Relaxed structures: Pmmn Ag3Sn(001) on P21/c Co2Al9(001)

4 cells of Ag3Sn(001) on 3 of Co2Al9(001), with [010] along [100]; the film is strained by +1.8% and −2.1% in the plane and +0.3% along its normal. The learned potential PET-MAD placed the film on the substrate, for up to three pairs of terminations. DFT then relaxed up to 6 Å on each side of the interface, with the rest of the substrate held and the rest of the film rigid, and the same atoms of each slab alone.

The interface (72 Ag, 81 Al, 18 Co and 24 Sn atoms), relaxed in r2SCAN+rVV10:
195
Lattice="6.127 0 0 0 18.6467 0 0 0 40.32" pbc="T T F"
Al 6.042 0.466 6.851
Al 4.757 3.06 6.931
Al 6.042 6.682 6.851
Al 4.757 9.276 6.931
Al 6.042 12.898 6.851
Al 4.757 15.491 6.931
Al 2.478 1.768 6.959
Al 1.151 4.339 7.026
Al 2.478 7.984 6.959
Al 1.151 10.555 7.026
Al 2.478 14.199 6.959
Al 1.151 16.77 7.026
Al 3.618 5.468 7.407
Al 3.618 11.684 7.407
Al 3.618 17.899 7.407
Co 0.536 2.356 8.246
Co 0.536 8.572 8.246
Co 0.536 14.787 8.246
Al 1.474 0.222 9.021
Al 4.535 1.359 8.985
Al 1.474 6.437 9.021
Al 4.535 7.575 8.985
Al 1.474 12.653 9.021
Al 4.535 13.79 8.985
Al 2.643 3.346 9.184
Al 5.651 4.42 9.202
Al 2.643 9.562 9.184
Al 5.651 10.636 9.202
Al 2.643 15.778 9.184
Al 5.651 16.851 9.202
Co 3.576 5.492 9.831
Co 3.576 11.708 9.831
Co 3.576 17.924 9.831
Al 0.484 2.414 10.78
Al 0.484 8.63 10.78
Al 0.484 14.845 10.78
Al 2.947 1.211 11.186
Al 1.625 4.986 11.24
Al 5.352 6.21 11.194
Al 2.947 7.426 11.186
Al 1.625 11.202 11.24
Al 5.352 12.426 11.194
Al 2.947 13.642 11.186
Al 1.625 17.417 11.24
Al 5.352 18.641 11.194
Al 4.079 3.813 11.535
Al 4.079 10.029 11.535
Al 4.079 16.244 11.535
Co 0.981 0.73 12.576
Co 0.981 6.946 12.576
Co 0.981 13.161 12.576
Al 4.989 7.979 13.129
Al 1.844 9.123 13.12
Al 5.018 14.221 13.129
Al 1.904 15.291 13.145
Al 5.087 1.844 13.169
Al 1.961 2.869 13.254
Al 0.076 4.822 13.432
Al 2.949 5.879 13.41
Al 3.083 12.225 13.442
Al 3.144 18.43 13.42
Al 6.076 11.169 13.488
Al 6.119 17.346 13.489
Co 4.087 3.833 14.019
Co 3.994 10.057 13.974
Co 4.03 16.248 13.996
Al 0.981 0.761 14.982
Al 0.964 6.891 15.043
Al 0.98 13.09 15.086
Al 3.295 8.193 15.266
Al 1.993 10.551 15.35
Al 1.991 16.764 15.333
Al 3.462 1.874 15.387
Al 4.556 5.78 15.409
Al 5.74 9.308 15.362
Al 3.351 14.345 15.369
Al 5.782 15.462 15.41
Al 5.72 3.406 15.766
Al 2.331 4.328 15.808
Al 4.437 11.781 15.79
Al 4.521 17.865 15.759
Co 1.367 8.659 16.722
Co 1.46 2.284 16.789
Co 1.424 14.812 16.751
Al 5.759 0.953 17.307
Al 5.445 7.374 17.289
Al 2.541 0.19 17.398
Al 2.611 6.769 17.432
Al 3.441 9.621 17.542
Co 4.307 5.108 17.619
Al 0.375 10.737 17.562
Al 5.667 13.592 17.562
Al 3.252 16 17.593
Al 2.501 12.938 17.723
Al 0.487 16.776 17.721
Al 3.275 3.068 18.036
Co 4.428 11.671 18.197
Co 4.589 17.775 18.219
Al 0.076 3.652 18.28
Ag 0.929 8.105 19.3
Ag 1.61 1.459 19.542
Ag 1.637 15.047 19.543
Ag 2.091 10.646 19.631
Ag 2.136 5.564 19.682
Sn 5.186 5.99 19.81
Sn 4.792 15.353 19.783
Sn 4.722 1.135 19.864
Sn 5.11 10.061 19.992
Ag 0.126 12.727 20.328
Ag 3.037 17.564 20.442
Ag 3.371 12.908 20.482
Ag 0.249 17.563 20.453
Ag 3.534 3.465 20.72
Ag 3.338 8.09 20.719
Ag 0.414 3.606 20.844
Ag 0.289 15.139 22.138
Ag 0.319 1.154 22.25
Ag 0.504 6.031 22.229
Ag 3.311 15.194 22.206
Ag 3.553 5.827 22.327
Ag 0.483 10.523 22.277
Ag 3.451 10.556 22.292
Ag 3.329 1.144 22.366
Sn 1.856 12.887 23.037
Ag 4.938 12.867 23.103
Sn 1.783 17.471 23.082
Ag 4.877 17.468 23.095
Ag 4.997 3.519 23.229
Sn 1.93 3.55 23.205
Sn 1.931 8.209 23.193
Ag 5.022 8.229 23.16
Ag 1.912 1.204 24.941
Sn 4.976 1.204 24.918
Ag 1.912 5.865 24.941
Sn 4.976 5.865 24.918
Ag 1.912 10.527 24.941
Sn 4.976 10.527 24.918
Ag 1.912 15.189 24.941
Sn 4.976 15.189 24.918
Ag 0.379 3.535 25.787
Ag 3.444 3.534 25.786
Ag 0.379 8.197 25.787
Ag 3.444 8.195 25.786
Ag 0.379 12.859 25.787
Ag 3.444 12.857 25.786
Ag 0.379 17.52 25.787
Ag 3.444 17.519 25.786
Ag 0.381 1.203 27.479
Ag 3.443 1.204 27.479
Ag 0.381 5.864 27.479
Ag 3.443 5.866 27.479
Ag 0.381 10.526 27.479
Ag 3.443 10.528 27.479
Ag 0.381 15.188 27.479
Ag 3.443 15.189 27.479
Sn 1.912 3.534 28.348
Ag 4.975 3.534 28.324
Sn 1.912 8.195 28.348
Ag 4.975 8.196 28.324
Sn 1.912 12.857 28.348
Ag 4.975 12.857 28.324
Sn 1.912 17.518 28.348
Ag 4.975 17.519 28.324
Ag 1.912 1.203 30.137
Sn 4.973 1.204 30.085
Ag 1.912 5.865 30.137
Sn 4.973 5.865 30.085
Ag 1.912 10.526 30.137
Sn 4.973 10.527 30.085
Ag 1.912 15.188 30.137
Sn 4.973 15.189 30.085
Ag 0.409 3.535 30.932
Ag 3.408 3.536 30.935
Ag 0.409 8.197 30.932
Ag 3.408 8.198 30.935
Ag 0.409 12.858 30.932
Ag 3.408 12.859 30.935
Ag 0.409 17.52 30.932
Ag 3.408 17.521 30.935
Ag 0.418 1.208 32.688
Ag 3.406 1.207 32.693
Ag 0.418 5.87 32.688
Ag 3.406 5.869 32.693
Ag 0.418 10.531 32.688
Ag 3.406 10.531 32.693
Ag 0.418 15.193 32.688
Ag 3.406 15.193 32.693
Ag 4.976 3.537 33.32
Ag 4.976 8.198 33.32
Ag 4.976 12.86 33.32
Ag 4.976 17.522 33.32
Sn 1.908 3.542 33.565
Sn 1.908 8.204 33.565
Sn 1.908 12.866 33.565
Sn 1.908 17.527 33.565

The strained slab of Pmmn Ag3Sn(001) alone (72 Ag and 24 Sn atoms), relaxed in r2SCAN+rVV10:
96
Lattice="6.127 0 0 0 18.6467 0 0 0 26.88" pbc="T T F"
Sn 4.957 1.208 6.536
Sn 4.958 5.868 6.537
Sn 4.958 10.531 6.536
Sn 4.957 15.192 6.536
Ag 1.894 1.207 6.765
Ag 1.894 5.87 6.764
Ag 1.894 10.53 6.764
Ag 1.895 15.192 6.764
Ag 0.313 3.538 7.367
Ag 3.475 3.538 7.367
Ag 0.312 8.2 7.367
Ag 3.477 8.199 7.367
Ag 0.313 12.861 7.366
Ag 3.476 12.861 7.367
Ag 0.311 17.523 7.366
Ag 3.476 17.523 7.367
Ag 0.324 1.206 9.135
Ag 3.464 1.206 9.135
Ag 0.325 5.868 9.135
Ag 3.463 5.868 9.135
Ag 0.324 10.529 9.135
Ag 3.464 10.53 9.135
Ag 0.325 15.191 9.134
Ag 3.464 15.191 9.135
Sn 1.894 3.536 9.912
Ag 4.958 3.536 9.938
Sn 1.894 8.198 9.911
Ag 4.957 8.198 9.939
Sn 1.894 12.86 9.912
Ag 4.958 12.86 9.938
Sn 1.894 17.521 9.911
Ag 4.958 17.521 9.939
Ag 1.894 1.204 11.749
Sn 4.959 1.204 11.726
Ag 1.894 5.866 11.749
Sn 4.959 5.866 11.726
Ag 1.894 10.527 11.749
Sn 4.959 10.527 11.726
Ag 1.894 15.189 11.749
Sn 4.959 15.189 11.726
Ag 0.361 3.536 12.594
Ag 3.427 3.534 12.594
Ag 0.361 8.198 12.594
Ag 3.427 8.196 12.594
Ag 0.361 12.859 12.594
Ag 3.427 12.858 12.594
Ag 0.361 17.521 12.594
Ag 3.427 17.519 12.594
Ag 0.364 1.203 14.286
Ag 3.426 1.205 14.287
Ag 0.364 5.865 14.286
Ag 3.426 5.867 14.287
Ag 0.364 10.527 14.286
Ag 3.426 10.528 14.287
Ag 0.364 15.188 14.286
Ag 3.426 15.19 14.287
Ag 4.957 3.535 15.131
Ag 4.957 8.196 15.131
Ag 4.957 12.858 15.131
Ag 4.957 17.52 15.131
Sn 1.894 3.534 15.155
Sn 1.894 8.196 15.155
Sn 1.894 12.857 15.155
Sn 1.894 17.519 15.155
Ag 1.894 1.204 16.945
Sn 4.955 1.204 16.893
Ag 1.894 5.865 16.945
Sn 4.955 5.866 16.893
Ag 1.894 10.527 16.945
Sn 4.955 10.528 16.893
Ag 1.894 15.189 16.945
Sn 4.955 15.19 16.893
Ag 0.392 3.536 17.739
Ag 3.391 3.537 17.742
Ag 0.392 8.197 17.739
Ag 3.391 8.198 17.742
Ag 0.392 12.859 17.739
Ag 3.391 12.86 17.742
Ag 0.392 17.521 17.739
Ag 3.391 17.522 17.742
Ag 0.401 1.209 19.495
Ag 3.389 1.208 19.5
Ag 0.401 5.87 19.495
Ag 3.389 5.87 19.5
Ag 0.401 10.532 19.495
Ag 3.389 10.531 19.5
Ag 0.401 15.194 19.495
Ag 3.389 15.193 19.5
Ag 4.959 3.537 20.128
Ag 4.959 8.199 20.128
Ag 4.959 12.861 20.128
Ag 4.959 17.522 20.128
Sn 1.89 3.543 20.373
Sn 1.89 8.205 20.373
Sn 1.89 12.866 20.373
Sn 1.89 17.528 20.373

The interface (72 Ag, 81 Al, 18 Co and 24 Sn atoms), relaxed in r2SCAN+rVV10:
195
Lattice="6.127 0 0 0 18.6467 0 0 0 40.32" pbc="T T F"
Co 0.541 2.336 6.702
Co 0.541 8.552 6.702
Co 0.541 14.767 6.702
Al 4.911 0.927 6.84
Al 4.911 7.142 6.84
Al 4.911 13.358 6.84
Al 1.907 0.555 6.894
Al 1.907 6.771 6.894
Al 1.907 12.986 6.894
Al 2.31 3.698 7.126
Al 5.255 4.049 7.135
Al 2.31 9.914 7.126
Al 5.255 10.265 7.135
Al 2.31 16.129 7.126
Al 5.255 16.48 7.135
Co 3.601 5.516 7.912
Co 3.601 11.731 7.912
Co 3.601 17.947 7.912
Al 0.497 2.427 8.986
Al 0.497 8.642 8.986
Al 0.497 14.858 8.986
Al 2.998 1.248 9.326
Al 2.998 7.463 9.326
Al 2.998 13.679 9.326
Al 1.662 5.065 9.403
Al 5.331 6.162 9.36
Al 1.662 11.28 9.403
Al 5.331 12.378 9.36
Al 1.662 17.496 9.403
Al 5.331 18.593 9.36
Al 4.024 3.788 9.69
Al 4.024 10.004 9.69
Al 4.024 16.22 9.69
Co 0.986 0.729 10.721
Co 0.986 6.945 10.721
Co 0.986 13.16 10.721
Al 5.015 1.821 11.236
Al 5.015 8.037 11.236
Al 5.015 14.252 11.236
Al 1.908 2.89 11.275
Al 1.908 9.106 11.275
Al 1.908 15.322 11.275
Al 6.107 4.902 11.597
Al 3.09 5.996 11.587
Al 6.107 11.118 11.597
Al 3.09 12.211 11.587
Al 6.107 17.334 11.597
Al 3.09 18.427 11.587
Co 4.002 3.838 12.131
Co 4.002 10.053 12.131
Co 4.002 16.269 12.131
Al 0.887 0.691 13.197
Al 0.892 6.906 13.178
Al 0.899 13.122 13.159
Al 3.343 1.88 13.476
Al 5.737 3.116 13.536
Al 2.011 4.321 13.491
Al 3.343 8.124 13.464
Al 5.734 9.308 13.534
Al 2.013 10.525 13.537
Al 3.359 14.326 13.481
Al 5.757 15.531 13.525
Al 2.038 16.74 13.56
Al 4.497 5.548 13.912
Al 4.471 11.718 13.909
Al 4.485 17.95 13.958
Co 1.382 2.4 14.865
Co 1.374 8.602 14.873
Co 1.404 14.803 14.867
Al 2.404 6.53 15.518
Al 2.311 12.652 15.495
Al 5.505 13.669 15.505
Al 2.328 0.257 15.605
Al 5.388 1.36 15.555
Al 3.443 3.403 15.639
Al 5.444 7.54 15.601
Al 0.483 4.563 15.722
Al 3.442 9.516 15.75
Al 0.397 10.666 15.784
Al 3.539 15.736 15.771
Al 0.389 16.819 15.798
Co 4.456 5.494 16.416
Co 4.362 11.668 16.367
Co 4.44 17.9 16.48
Al 1.32 8.471 17.241
Al 1.438 2.418 17.267
Al 1.314 14.768 17.258
Al 3.791 13.657 17.592
Al 5.024 3.538 17.674
Al 2.536 5.032 17.699
Al 0.269 18.639 17.68
Al 3.787 1.179 17.834
Al 2.523 17.207 17.808
Al 3.85 7.455 17.885
Al 5.014 9.875 17.88
Al 2.467 11.131 17.856
Al 6.109 12.316 17.907
Al 0.095 6.111 18.011
Al 5.069 15.978 18.1
Ag 6.027 1.957 19.52
Ag 4.635 18.113 19.74
Sn 1.723 13.606 19.811
Sn 1.632 8.909 19.91
Ag 4.751 13.663 19.996
Sn 1.554 4.181 20.061
Ag 4.629 4.349 20.104
Ag 4.67 8.82 20.128
Sn 1.578 18.338 20.171
Ag 0.006 11.252 20.549
Ag 3.133 11.236 20.619
Ag 3.321 1.873 20.677
Ag 3.107 6.598 20.734
Ag 0.092 15.945 20.745
Ag 3.181 15.946 20.719
Ag 0.089 6.564 20.777
Ag 0.134 13.568 22.421
Ag 3.155 13.577 22.438
Ag 0.086 4.226 22.538
Ag 3.124 4.232 22.516
Ag 0.108 8.948 22.485
Ag 3.118 8.941 22.528
Ag 3.193 18.238 22.523
Ag 0.011 18.26 22.493
Ag 1.605 11.271 23.248
Sn 4.68 11.271 23.235
Ag 1.623 1.895 23.287
Sn 4.705 1.938 23.299
Ag 1.609 6.59 23.315
Sn 4.665 6.6 23.289
Ag 1.62 15.913 23.286
Sn 4.683 15.863 23.313
Sn 1.604 4.255 25.093
Ag 4.667 4.255 25.116
Sn 1.604 8.916 25.093
Ag 4.667 8.916 25.116
Sn 1.604 13.578 25.093
Ag 4.667 13.578 25.116
Sn 1.604 18.24 25.093
Ag 4.667 18.24 25.116
Ag 0.072 1.923 25.961
Ag 3.134 1.925 25.961
Ag 0.072 6.585 25.961
Ag 3.134 6.587 25.961
Ag 0.072 11.247 25.961
Ag 3.134 11.248 25.961
Ag 0.072 15.908 25.961
Ag 3.134 15.91 25.961
Ag 0.071 4.255 27.654
Ag 3.136 4.254 27.654
Ag 0.071 8.917 27.654
Ag 3.136 8.915 27.654
Ag 0.071 13.579 27.654
Ag 3.136 13.577 27.654
Ag 0.071 18.241 27.654
Ag 3.136 18.239 27.654
Ag 1.603 1.924 28.498
Sn 4.666 1.923 28.523
Ag 1.603 6.585 28.498
Sn 4.666 6.585 28.523
Ag 1.603 11.247 28.498
Sn 4.666 11.246 28.523
Ag 1.603 15.909 28.498
Sn 4.666 15.908 28.523
Sn 1.601 4.255 30.26
Ag 4.666 4.254 30.312
Sn 1.601 8.917 30.26
Ag 4.666 8.916 30.312
Sn 1.601 13.578 30.26
Ag 4.666 13.578 30.312
Sn 1.601 18.24 30.26
Ag 4.666 18.239 30.312
Ag 0.036 1.926 31.109
Ag 3.164 1.925 31.106
Ag 0.036 6.587 31.109
Ag 3.164 6.586 31.106
Ag 0.036 11.249 31.109
Ag 3.164 11.248 31.106
Ag 0.036 15.911 31.109
Ag 3.164 15.91 31.106
Ag 0.034 4.259 32.867
Ag 3.173 4.259 32.863
Ag 0.034 8.92 32.867
Ag 3.173 8.921 32.863
Ag 0.034 13.582 32.867
Ag 3.173 13.583 32.863
Ag 0.034 18.244 32.867
Ag 3.173 18.244 32.863
Ag 1.604 1.926 33.495
Ag 1.604 6.588 33.495
Ag 1.604 11.25 33.495
Ag 1.604 15.911 33.495
Sn 4.663 1.932 33.74
Sn 4.663 6.594 33.74
Sn 4.663 11.255 33.74
Sn 4.663 15.917 33.74
